Relaxed structures from a DFT study of CNC(CH3)NC adsorbed on Rh(111)

They can include metastable forms and reference structures, such as a clean host or a free molecule. Learned potentials proposed many of the starting structures, and made any amorphous part.

A slab (C4H3N2Rh64), relaxed in rev-vdW-DF2 with the first 32 atoms held:
73
Lattice="10.7803 0 0 -5.3901 9.336 0 0 0 25" pbc="T T F"
Rh 0 1.556 6
Rh 2.695 1.556 6
Rh 5.39 1.556 6
Rh 8.085 1.556 6
Rh -1.347 3.89 6
Rh 1.347 3.89 6
Rh 4.043 3.89 6
Rh 6.738 3.89 6
Rh -2.695 6.224 6
Rh 0 6.224 6
Rh 2.695 6.224 6
Rh 5.39 6.224 6
Rh -4.043 8.558 6
Rh -1.348 8.558 6
Rh 1.348 8.558 6
Rh 4.043 8.558 6
Rh 1.347 0.778 8.2
Rh 4.043 0.778 8.2
Rh 6.738 0.778 8.2
Rh 9.433 0.778 8.2
Rh 0 3.112 8.2
Rh 2.695 3.112 8.2
Rh 5.39 3.112 8.2
Rh 8.085 3.112 8.2
Rh -1.347 5.446 8.2
Rh 1.347 5.446 8.2
Rh 4.043 5.446 8.2
Rh 6.738 5.446 8.2
Rh -2.695 7.78 8.2
Rh 0 7.78 8.2
Rh 2.695 7.78 8.2
Rh 5.39 7.78 8.2
Rh 2.68 0.001 10.366
Rh 5.384 0.002 10.369
Rh 8.094 0.009 10.372
Rh 10.773 -0.001 10.355
Rh 1.341 2.332 10.358
Rh 4.032 2.332 10.364
Rh 6.736 2.34 10.36
Rh 9.424 2.336 10.355
Rh -0.01 4.66 10.373
Rh 2.682 4.669 10.362
Rh 5.39 4.672 10.363
Rh 8.084 4.665 10.376
Rh -1.355 7.003 10.366
Rh 1.34 7.004 10.365
Rh 4.046 7.002 10.365
Rh 6.731 7.009 10.374
Rh 2.71 1.573 12.524
Rh 5.375 1.554 12.534
Rh 1.367 3.904 12.526
Rh 4.029 3.891 12.526
Rh 6.693 3.907 12.528
Rh -2.7 6.227 12.544
Rh -0.017 6.223 12.534
Rh 2.677 6.225 12.528
Rh 5.378 6.197 12.528
Rh -1.367 8.558 12.537
Rh 1.336 8.556 12.533
Rh 0.007 1.564 12.58
Rh 8.011 1.564 12.601
Rh 4.005 8.512 12.605
Rh -1.362 3.909 12.657
Rh -4.033 8.546 12.658
C 9.414 2.318 13.895
C 5.371 9.33 13.9
N 10.565 0.067 15.177
N 9.378 2.116 15.174
C 9.932 1.07 15.811
C 9.783 0.983 17.292
H 8.889 0.384 17.537
H -0.13 0.479 17.735
H -1.131 1.981 17.724

A slab (C4H3N2Rh64), relaxed in rev-vdW-DF2 with the first 32 atoms held:
73
Lattice="10.7803 0 0 -5.3901 9.336 0 0 0 25" pbc="T T F"
Rh 0 1.556 6
Rh 2.695 1.556 6
Rh 5.39 1.556 6
Rh 8.085 1.556 6
Rh -1.347 3.89 6
Rh 1.347 3.89 6
Rh 4.043 3.89 6
Rh 6.738 3.89 6
Rh -2.695 6.224 6
Rh 0 6.224 6
Rh 2.695 6.224 6
Rh 5.39 6.224 6
Rh -4.043 8.558 6
Rh -1.348 8.558 6
Rh 1.348 8.558 6
Rh 4.043 8.558 6
Rh 1.347 0.778 8.2
Rh 4.043 0.778 8.2
Rh 6.738 0.778 8.2
Rh 9.433 0.778 8.2
Rh 0 3.112 8.2
Rh 2.695 3.112 8.2
Rh 5.39 3.112 8.2
Rh 8.085 3.112 8.2
Rh -1.347 5.446 8.2
Rh 1.347 5.446 8.2
Rh 4.043 5.446 8.2
Rh 6.738 5.446 8.2
Rh -2.695 7.78 8.2
Rh 0 7.78 8.2
Rh 2.695 7.78 8.2
Rh 5.39 7.78 8.2
Rh 5.379 0.003 10.348
Rh -1.356 7.01 10.348
Rh -0.003 0.005 10.365
Rh 2.685 0.006 10.372
Rh -1.349 2.335 10.37
Rh 1.342 2.334 10.365
Rh 4.031 2.336 10.366
Rh 6.733 2.332 10.36
Rh -2.695 4.673 10.36
Rh 0.004 4.676 10.381
Rh 2.684 4.661 10.359
Rh 5.378 4.675 10.363
Rh 1.343 7.004 10.362
Rh 4.043 7.015 10.359
Rh 6.73 7.011 10.366
Rh 2.69 9.328 10.381
Rh -0.011 1.562 12.527
Rh 2.683 1.57 12.536
Rh 5.383 1.557 12.526
Rh 8.078 1.591 12.535
Rh -1.382 3.879 12.535
Rh 4.067 3.881 12.53
Rh 6.731 3.894 12.522
Rh -2.699 6.23 12.526
Rh 5.41 6.207 12.53
Rh -4.061 8.562 12.536
Rh -1.344 8.556 12.522
Rh -0.058 6.223 12.624
Rh 2.699 6.222 12.594
Rh 1.32 8.608 12.625
Rh 1.351 3.898 12.658
Rh 4.037 8.55 12.658
C 1.323 5.462 13.935
C 2.668 7.793 13.936
N 1.312 5.658 15.212
N 2.493 7.704 15.212
C 1.873 6.697 15.852
C 1.752 6.768 17.337
H 0.835 7.318 17.606
H 1.676 5.761 17.763
H 2.603 7.309 17.765
